Relaxed structures from a DFT study of randomly placed Cl atoms on N sites in Mo2N (I41/amd); 12.0 per 100 lattice sites, or 36% of the N sites

They can include metastable forms, forms that only their symmetry keeps from distorting, and reference structures, such as a clean host or a free molecule. Many lattices were held, and may come from another functional. Learned potentials proposed many of the starting structures, and made any amorphous part.

A periodic cell (23 Cl, 128 Mo and 41 N atoms), relaxed in PBEsol with the lattice free:
192
Lattice="-6.6174 -11.7959 -4.3185 10.685 -6.9274 -4.1263 2.121 -6.6225 11.8093" pbc="T T T"
Cl 3.282 -16.862 -6.398
Mo -0.928 -15.001 -6.06
Mo 4.189 -14.531 -6.121
Mo 6.229 -9.692 -4.602
Mo 6.31 -13.865 -4.446
N 6.315 -11.805 -4.368
Mo 8.482 -11.764 -4.388
N 6.069 -16.778 -4.329
Mo 1.774 -13.693 -4.341
Mo -2.423 -13.64 -4.307
Mo 2.01 -9.478 -4.243
Cl 1.662 -17.046 -4.084
N -2.292 -11.498 -4.136
Mo 4.092 -16.686 -3.963
N 1.959 -11.598 -4.041
Mo 4.091 -11.631 -3.975
Mo -0.184 -11.36 -4.004
Mo -4.378 -11.263 -3.891
Mo -0.355 -15.802 -3.667
Mo 3.849 -14.17 -3.118
Mo 3.949 -19.012 -2.664
N 6.049 -18.981 -2.738
Mo -4.574 -13.931 -2.651
N 1.887 -19.19 -2.568
Mo 6.352 -15.82 -2.455
N 6.333 -9.688 -2.481
Mo 4.193 -9.544 -2.521
Mo -0.263 -13.689 -2.42
Mo -0.095 -9.321 -2.402
Mo 10.338 -7.578 -2.354
Mo 1.985 -7.42 -2.372
Mo -2.504 -15.755 -2.271
N 6.529 -13.861 -2.285
Mo 6.482 -11.809 -2.273
Mo 8.465 -9.712 -2.331
N -2.446 -13.669 -2.201
N 1.873 -13.625 -2.159
Mo -4.223 -9.247 -2.168
N -2.173 -9.189 -2.168
Mo 6.441 -7.632 -2.222
Cl 2.19 -4.988 -2.218
Mo 1.823 -15.647 -2.116
Mo -2.352 -11.606 -2.059
N 2.041 -9.427 -2.074
Cl 6.847 -5.328 -2.069
Mo 1.859 -11.517 -1.957
Mo -2.198 -7.097 -1.954
Mo 4.348 -16.503 -1.155
Cl -0.08 -18.095 -1.052
N 4.247 -18.523 -0.655
Mo 6.307 -18.549 -0.659
Mo 2.221 -17.992 -0.658
Cl 4.034 -13.974 -0.717
Mo -4.785 -11.864 -0.671
Cl 4.402 -5.009 -0.682
Mo 4.479 -7.479 -0.582
Cl 8.63 -14.164 -0.451
N -4.567 -14.02 -0.483
Mo 8.568 -11.753 -0.517
Mo -0.37 -11.731 -0.435
Mo 6.385 -9.666 -0.392
N 4.25 -9.534 -0.435
Mo 8.56 -7.631 -0.407
Mo -0.094 -2.728 -0.366
Mo 4.311 -20.637 -0.328
Mo -0.359 -15.831 -0.329
N -0.286 -13.756 -0.306
Mo 10.66 -9.462 -0.293
N 0.148 -4.741 -0.306
Mo 4.136 -11.591 -0.248
Mo 0.316 -6.755 -0.211
Mo -2.473 -13.912 -0.136
Mo 6.287 -13.771 -0.097
Mo -2.573 -9.611 -0.12
Mo 1.796 -13.57 0.046
Cl -0.149 -9.097 -0.048
Mo 2.281 -9.151 0.108
Mo 2.212 -4.304 0.147
Cl 8.486 -9.733 0.635
Mo 6.31 -16.379 1.072
Mo 1.802 -20.101 1.154
Mo 6.405 -7.415 1.225
Mo 1.732 -16.245 1.299
Mo 6.379 -11.887 1.349
Mo -2.052 -6.919 1.307
Mo 4.08 -18.267 1.408
Cl 8.699 -16.092 1.364
Cl 4.064 -15.725 1.447
Mo 10.688 -11.581 1.441
Mo 6.334 -20.499 1.498
Mo -2.665 -11.873 1.464
Mo -2.426 -16.03 1.634
Mo 4.467 -9.417 1.648
N 3.938 -20.257 1.674
Mo -4.617 -14.079 1.731
Mo 2.202 -11.274 1.746
Cl 4.356 -6.33 1.692
N -0.046 -2.681 1.732
N -0.285 -16.004 1.776
Mo -0.321 -13.93 1.771
Cl -0.163 -11.12 1.789
Mo -0.102 -4.818 1.828
Mo -0.42 -18.179 1.934
N 4.283 -11.427 1.94
N -0.04 -7.049 1.932
Mo 2.031 -6.63 1.924
Mo 4.232 -22.272 1.968
Mo 8.334 -13.697 1.997
Mo 4.289 -13.407 2.149
Cl 8.486 -11.491 2.651
Mo 0.442 -9.015 2.669
Cl 6.242 -24.885 3.068
Mo -2.455 -9.651 3.143
Mo 8.561 -8.907 3.117
Mo 6.469 -18.206 3.264
N 6.235 -16.204 3.343
Mo 10.605 -14.407 3.288
Mo 6.331 -14.215 3.389
Mo 1.856 -13.879 3.437
Mo 6.529 -22.568 3.473
N 2.002 -16.02 3.49
Mo -2.328 -13.766 3.55
N -2.181 -11.64 3.547
Cl 2.006 -20.555 3.567
N 6.501 -20.484 3.649
Mo 4.53 -19.931 3.606
Mo 2.009 -18.048 3.61
Mo 8.417 -16.301 3.722
Cl 10.848 -12.044 3.708
N 2.005 -11.863 3.723
Cl 6.139 -10.709 3.687
Mo 2.715 -8.675 3.738
Mo -2.329 -18.01 3.751
Mo 4.105 -16.179 3.799
Mo -0.137 -15.982 3.843
N -2.305 -15.913 3.759
Mo -4.387 -15.818 3.843
Mo 2.141 -4.34 3.783
Mo -0.086 -11.786 4.001
Mo 5.876 -8.417 3.99
Mo 0.349 -6.593 4.03
Mo 3.856 -10.892 4.051
N 2.314 -6.442 4.117
Mo 4.287 -6.182 4.208
Mo 3.734 -22.024 4.618
Mo 8.912 -11.017 4.975
Mo 8.577 -18.37 5.325
Mo 8.544 -14.205 5.326
Mo 0.559 -9.391 5.327
Mo 10.602 -16.353 5.393
Cl 6.377 -12.917 5.379
Mo 6.184 -16.09 5.525
Mo 4.166 -13.987 5.524
N 2.079 -13.867 5.545
Cl 6.161 -18.838 5.599
Mo -0.119 -17.991 5.573
Mo 3.926 -18.005 5.599
Mo 2.005 -15.95 5.635
Mo -0.11 -13.874 5.589
N -2.265 -13.744 5.671
Mo -2.32 -11.68 5.658
N -2.141 -18.014 5.845
Mo -2.147 -15.873 5.825
Mo 1.991 -11.72 5.763
Cl 1.88 -19.317 5.862
N 2.264 -8.468 5.854
N 2.072 -4.44 5.944
Mo 6.513 -10.451 6.03
Cl 10.551 -12.849 6.137
N 6.42 -8.417 6.142
Mo 4.268 -8.408 6.152
Mo 2.349 -6.476 6.366
Mo 4.004 -11.259 7.136
Mo -0.131 -11.512 7.258
Mo 10.542 -14.796 7.363
N 8.382 -14.19 7.444
Mo 8.501 -12.066 7.417
N -0.168 -9.486 7.388
Mo -0.067 -15.902 7.54
Mo 6.268 -14.257 7.517
N 4.356 -13.288 7.476
Mo 2.111 -13.796 7.65
N -0.001 -13.756 7.699
Mo -2.142 -13.693 7.814
Mo 2.176 -9.286 7.812
N 4.193 -9.344 8.054
Mo 6.482 -11.384 8.264
Mo 6.077 -8.474 8.269
Mo 1.76 -7.279 9.344
Mo 1.919 -11.657 9.416
N -0.102 -11.614 9.385
Mo 4.202 -8.242 10.017

A periodic cell (23 Cl, 128 Mo and 41 N atoms), relaxed in PBEsol with the lattice free:
192
Lattice="-8.7288 4.9109 -7.8698 8.6313 4.9402 -7.7478 -0.0822 -14.3479 -7.5575" pbc="T T T"
N -0.168 -2.247 -21.044
Mo -0.028 -4.32 -20.936
Mo -0.309 -0.208 -20.665
N -2.309 -6.889 -19.367
Mo -0.199 -6.766 -19.436
Mo 1.885 -4.737 -19.335
Mo -2.239 -4.627 -19.317
Mo 4.077 -6.901 -19.176
Mo -4.377 -6.932 -19.054
N -2.37 -2.505 -18.927
Mo -0.278 -2.489 -18.877
Mo -0.319 1.844 -18.662
Mo 1.8 -6.875 -17.473
Mo -4.552 -4.867 -17.47
N -2.324 -4.719 -17.26
Mo -0.135 -4.735 -17.275
Mo -2.163 -6.775 -17.229
N 2.012 -4.757 -17.205
Mo 1.968 -2.687 -16.868
Mo 0.047 -0.516 -16.912
N 2.061 -0.539 -16.897
Mo -2.183 -2.558 -16.824
Mo -2.065 1.418 -16.75
N -2.501 -0.52 -16.736
N -0.011 5.572 -16.172
Mo -0.18 7.57 -16.077
Cl 4.251 -5.09 -15.994
Mo 0.009 3.533 -15.991
Mo -4.393 -7.048 -15.655
Mo -6.341 -9.244 -15.571
Mo -0.184 -7.12 -15.572
N -4.266 -9.25 -15.532
Mo -6.484 -4.953 -15.514
Mo 6.196 -9.36 -15.377
Mo 2.093 -9.289 -15.448
N -4.385 -4.885 -15.394
N 4.154 -9.35 -15.297
Mo -4.358 -2.82 -15.294
N -0.079 -5.014 -15.169
Mo -2.224 -4.838 -15.186
Mo -0.016 -2.847 -15.152
Mo 4.326 -7.256 -15.071
Mo 1.977 -5.074 -15.077
Mo -2.285 -8.969 -14.985
Mo 4.174 -2.976 -14.992
Mo -1.854 5.359 -14.965
Mo 6.234 -5.185 -14.752
Mo 2.104 -0.944 -14.795
N 0.128 -0.761 -14.763
Mo -1.824 -0.623 -14.724
Cl -4.88 -0.292 -14.689
Cl 3.915 0.595 -14.394
Cl -4.111 2.673 -14.426
Mo -1.64 2.117 -14.305
Mo 1.897 3.741 -14.283
N 0.305 2.383 -14.202
Mo -6.727 -7.08 -13.952
Mo -7.026 -2.9 -14.032
Mo 0.417 5.697 -13.982
N 0.065 7.974 -13.973
Mo -1.945 8.081 -13.926
Mo 0.169 -9.697 -13.615
Mo 2.204 -7.211 -13.544
N -4.714 -6.829 -13.524
Mo -2.656 -6.677 -13.412
Mo -4.595 -4.685 -13.3
Mo -2.112 -2.988 -13.319
Mo 4.362 -9.273 -13.225
Mo -4.663 -8.883 -13.233
Mo 6.388 -7.202 -13.202
Mo 2.037 -3.141 -13.233
Mo 0.228 0.596 -13.157
Cl -0.253 -7.428 -13.072
Mo 6.286 -3.128 -13.099
N -0.063 -3.023 -13.084
Mo -0.072 -5.046 -12.983
N 4.198 -7.279 -12.892
Mo 4.233 -5.192 -12.869
N 4.118 -3.125 -12.876
Cl -4.368 -2.367 -12.912
Mo -3.796 0.703 -12.888
Mo 4.05 -1.121 -12.743
Cl 2.184 2.048 -12.553
Mo -1.954 5.494 -12.621
Mo -2.021 -8.791 -12.198
Mo -6.702 1.074 -12.23
Cl -2.263 3.18 -12.207
Mo 0.165 3.362 -12.213
Mo 2.268 5.489 -11.96
N 2.117 7.595 -12.044
Cl -2.257 -11.226 -11.89
Mo 2.253 -9.907 -11.837
Cl -6.844 -2.187 -11.765
Mo -2.021 -0.551 -11.836
Mo -4.641 3.143 -11.801
Cl -6.739 -6.603 -11.592
N -2.273 -6.892 -11.275
Mo -4.341 -6.622 -11.344
Mo 6.18 -1.009 -11.333
Cl 1.906 -7.615 -11.171
N -2.17 -2.594 -11.162
Cl 6.044 1.401 -11.228
Mo 4.275 3.433 -11.241
N 2.044 -3.112 -11.135
Mo 6.404 -5.255 -11.044
Mo 1.92 -5.144 -11.039
Mo -2.205 -4.799 -11.046
N 6.304 -3.05 -10.976
Mo 1.966 -1.011 -10.951
Mo -6.417 -4.346 -10.947
Mo -0.09 -2.975 -10.926
Mo 4.297 -7.325 -10.784
Mo 4.208 -3.245 -10.757
Mo -0.293 -6.889 -10.606
Mo -4.22 -2.754 -10.458
Mo -4.665 -9.033 -10.364
N -6.525 0.117 -10.356
Mo 3.877 0.601 -10.423
Mo -4.458 0.755 -10.42
N -2.305 0.882 -10.408
Mo -0.182 0.88 -10.438
Mo 0.021 -9.818 -10.342
N 1.879 0.986 -10.298
Mo 1.829 3.051 -10.201
Mo 0.119 5.384 -10.212
Mo -6.75 3.083 -10.103
N -6.698 5.175 -10.125
Mo -4.651 5.216 -10.066
Mo 6.822 3.284 -10.019
Cl -2.235 5.167 -10.009
Mo 4.343 5.693 -9.96
N 6.575 5.333 -9.95
N 2.18 5.406 -9.911
N 2.05 -9.878 -9.766
Cl -2.257 -9.36 -9.801
Mo -2.178 2.798 -9.822
Mo -1.971 -11.964 -9.591
Mo 2.087 -11.929 -9.588
Mo -6.58 -1.7 -9.526
Mo 4.195 -5.327 -9.239
Mo -2.667 -6.953 -9.131
Mo -4.519 -5.107 -9.114
Mo -2.174 -2.865 -9.089
Mo -0.236 -5.075 -8.956
Mo 1.979 -3.116 -9.042
N 2.025 -5.124 -8.882
Cl 6.201 -1.163 -8.882
Mo 4.092 3.207 -8.868
Mo 2.034 -7.091 -8.691
N -2.352 -4.879 -8.749
Mo 3.725 -1.33 -8.678
Mo 0.043 -1.385 -8.596
Mo -4.457 2.859 -8.532
Mo -2.163 0.503 -8.361
Mo -6.444 0.885 -8.396
Mo 0.051 3 -8.373
N -0.033 0.722 -8.293
Mo 2.029 0.746 -8.292
Cl 5.015 1.194 -8.336
Mo -4.375 -1.286 -8.235
N -4.341 0.762 -8.226
Cl -0.051 -9.374 -8.058
N -0.125 5.114 -8.122
Cl -0.032 -13.93 -7.737
Mo -0.323 -11.582 -7.542
Mo -0.538 -7.175 -7.387
Mo 1.418 -4.883 -6.78
Mo -2.507 -5.704 -6.708
Mo -2 2.518 -6.698
Mo 1.993 -1.716 -6.563
N 0.042 -1.477 -6.494
Mo -1.93 -1.37 -6.544
Mo 2.088 2.515 -6.379
Mo -6.571 3.061 -6.422
Mo 4.071 0.147 -6.331
N 0.009 2.645 -6.284
Mo 0.007 0.545 -6.195
Cl -4.184 3.128 -6.188
Cl -1.318 -3.738 -6.136
Mo -4.176 0.526 -6.118
Cl 4.464 2.524 -6.003
Cl -4.099 -1.81 -5.927
N -0.261 -7.93 -5.315
Mo -0.263 -5.858 -5.06
Mo 2.177 0.32 -4.462
N 2.076 -1.834 -4.424
Mo -0.015 -1.602 -4.337
Mo -2.154 0.444 -4.313
Mo 0.233 2.401 -4.206
N 2.37 2.381 -4.215
Mo 0.235 -4.091 -2.653
Mo 0.013 0.267 -2.655

A periodic cell (23 Cl, 128 Mo and 41 N atoms), relaxed in PBEsol with the lattice free:
192
Lattice="-8.8055 8.6249 0.2317 2.5402 2.1795 -11.9149 -11.6709 -11.5507 -3.9063" pbc="T T T"
Cl -9.097 -9.155 -15.702
Cl -13.275 -5.15 -15.311
Mo -10.675 -7.691 -14.613
Mo -6.934 -6.893 -13.976
Mo -6.575 -2.488 -14.037
Mo -8.66 -0.537 -13.991
Mo -4.239 -4.374 -13.869
N -8.796 -2.574 -13.881
Mo -8.592 -4.617 -13.812
Mo -15.542 -2.83 -13.804
Mo -11.078 -2.736 -13.809
Cl -13.256 1.56 -13.796
Mo -13.467 -0.87 -13.694
N -8.874 -7.52 -13.627
N -13.287 -2.91 -13.624
Mo -10.909 -5.534 -13.013
Mo -17.192 -0.753 -12.817
Mo -13.344 -4.73 -12.602
Mo -6.47 -4.599 -12.075
Mo -6.571 -0.37 -12.095
Mo -10.836 -0.872 -12.019
Cl -11.03 1.451 -12.004
Mo -6.696 3.771 -12.009
N -6.511 -2.489 -11.947
Mo -8.665 -2.474 -11.834
Mo -4.361 -2.315 -11.846
N -2.146 -2.313 -11.785
N -6.631 1.688 -11.773
Mo -0.385 1.967 -11.785
Mo -8.417 -6.795 -11.739
Mo -15.022 -0.182 -11.71
N -15.158 1.866 -11.703
Mo -8.662 1.854 -11.72
Mo -4.548 1.867 -11.664
N -2.39 1.933 -11.726
Mo -2.403 3.986 -11.709
Mo -10.94 4.244 -11.686
Mo -5.931 8.617 -11.682
Mo -2.22 -0.232 -11.62
Mo -4.123 6.608 -11.611
Cl -15.31 -3.144 -11.488
Mo -12.919 -2.463 -11.463
Cl -6.881 5.986 -11.547
Mo -13.151 2.134 -11.427
Cl -10.727 -7.306 -11.349
Cl -10.322 -4.108 -11.208
Mo -8.977 6.649 -10.781
Mo -9.322 -9.368 -10.179
Mo -4.314 -4.448 -10.244
Mo -14.051 -5.526 -10.149
Mo -4.556 -0.24 -10.105
Mo -8.134 8.933 -10.06
N -6.652 -0.297 -9.969
Mo -8.82 3.821 -9.951
Mo -8.425 -4.46 -9.945
N -6.382 -4.548 -9.918
Mo -12.862 -0.264 -9.893
N -10.845 -0.264 -9.927
Mo -8.751 -0.205 -9.859
N -6.68 3.837 -9.938
Mo -4.592 4.021 -9.936
Mo -6.602 -2.374 -9.814
Mo -10.729 -2.316 -9.743
Mo -2.536 -2.311 -9.676
Cl -15.669 -1.125 -9.673
Mo -2.633 1.859 -9.66
Mo -6.687 1.823 -9.615
Mo -10.939 2.025 -9.636
N -10.976 4.124 -9.553
Mo -6.13 6.825 -9.551
N -11.185 -9.456 -9.454
N -2.574 -0.218 -9.54
Mo -15.21 2.005 -9.541
Cl -1.107 4.405 -9.528
N -6.011 8.842 -9.452
Mo -12.133 -7.606 -9.34
Cl -11.908 -5.231 -9.284
Mo -16.376 -3.325 -9.327
Mo -8.556 -7.153 -8.577
Mo -12.788 -2.555 -8.444
Mo -8.52 6.138 -8.425
Cl -0.19 -0.241 -8.197
Mo -4.292 6.13 -8.12
Cl -9.531 -5.13 -7.986
Mo -8.684 -2.338 -7.959
N -17.597 -0.465 -7.957
Mo -13.174 1.429 -7.991
Mo -18.547 -3.119 -7.929
Mo -4.652 -2.582 -7.928
N -13.527 -0.719 -7.881
Mo -8.88 1.967 -7.85
Mo -4.541 2.093 -7.863
Mo -6.711 4.085 -7.868
Mo -6.773 -4.356 -7.795
Mo -11.011 -0.302 -7.763
Mo -6.937 -0.268 -7.838
N -8.82 4.143 -7.804
N -4.574 4.115 -7.822
Cl -14.222 -5.071 -7.713
Cl -4.588 -0.311 -7.663
N -8.989 -0.198 -7.729
Cl -12.914 3.727 -7.74
Mo -12.112 -9.518 -7.554
Mo -2.467 3.91 -7.632
Mo -15.556 -0.34 -7.453
Mo -2.321 0.068 -7.459
Mo -0.429 2.108 -7.418
Mo -10.811 4.446 -7.362
Mo -6.753 8.673 -7.401
Mo -11.537 -4.696 -6.765
Mo -16.419 -3.207 -6.288
Cl -9.577 -7.295 -6.168
Mo -12.041 -7.256 -6.058
Mo -18.136 -1.122 -6.139
Mo -6.766 1.959 -6.146
Mo -15.209 2.101 -6.092
Cl -13.991 -2.843 -6.005
Mo -10.937 -2.437 -5.957
Mo -6.739 -2.391 -5.977
Mo -6.527 6.222 -6.02
N -4.45 6.222 -5.977
Cl -8.992 6.432 -5.953
N -8.896 -2.401 -5.902
Mo -13.172 -0.06 -5.904
N -13.19 1.995 -5.908
Mo -8.875 -4.444 -5.808
Mo -4.557 -4.31 -5.785
N -4.674 -2.221 -5.813
Mo -2.611 -2.133 -5.766
N -18.422 -3.102 -5.735
N -8.878 1.862 -5.678
Mo -11.064 1.953 -5.739
Mo -8.808 3.899 -5.652
Mo -4.693 4.03 -5.707
N -14.169 -7.309 -5.617
Mo -8.934 -0.214 -5.633
N -4.734 1.925 -5.642
Mo -2.598 2.004 -5.639
Mo -0.428 0.21 -5.544
Mo -13.97 -5.233 -5.343
Mo -4.701 -0.145 -5.293
Mo -15.595 -1.134 -4.994
Mo -11.124 -0.61 -4.269
Mo -11.168 -8.955 -4.204
Mo -11.391 -4.69 -4.188
Cl -16.067 0.974 -4.187
Mo -6.864 -4.585 -4.132
Mo -11.033 4.238 -4.067
N -11.264 -6.871 -4.007
N -15.978 -2.904 -3.994
N -11.895 -2.604 -4.032
N -6.853 -2.528 -3.879
Mo -6.818 4.336 -3.908
Mo -4.872 6.098 -3.863
N -7.038 6.393 -3.945
Mo -16.167 -4.937 -3.819
Mo -8.971 -2.47 -3.801
Mo -6.948 -0.476 -3.85
Mo -2.477 -0.147 -3.761
Cl -6.98 1.968 -3.752
Mo -13.33 2.27 -3.814
Mo -2.614 4.066 -3.841
Mo -13.271 -7.258 -3.665
Mo -9.23 -6.667 -3.744
Mo -4.502 -2.334 -3.682
Mo -13.821 -3.034 -3.565
Mo -18.079 -2.949 -3.58
N -2.449 -2.364 -3.629
Mo -9.379 1.712 -3.619
N -11.314 2.223 -3.619
Mo -4.515 2.019 -3.49
N -2.469 1.988 -3.521
Mo -9.124 6.295 -3.479
Mo -13.936 0.091 -3.231
Cl -11.988 -0.388 -2.137
Mo -4.908 -4.573 -1.973
N -6.976 -4.535 -2.049
Mo -9.063 -0.443 -1.973
Mo -8.878 8.46 -1.988
Mo -4.814 -0.224 -1.931
Mo -6.851 -2.355 -1.798
N -6.884 -0.15 -1.796
N -6.748 4.134 -1.757
Mo -4.665 4.09 -1.847
Mo -8.761 4.395 -1.765
Mo -6.755 6.382 -1.767
N -2.098 -0.009 -1.744
Cl -11.27 4.191 -1.658
Mo -2.125 -2.069 -1.465
Mo -11.558 1.819 -1.49
Mo -2.385 2.119 -1.412
Mo -6.735 2.004 -1.334
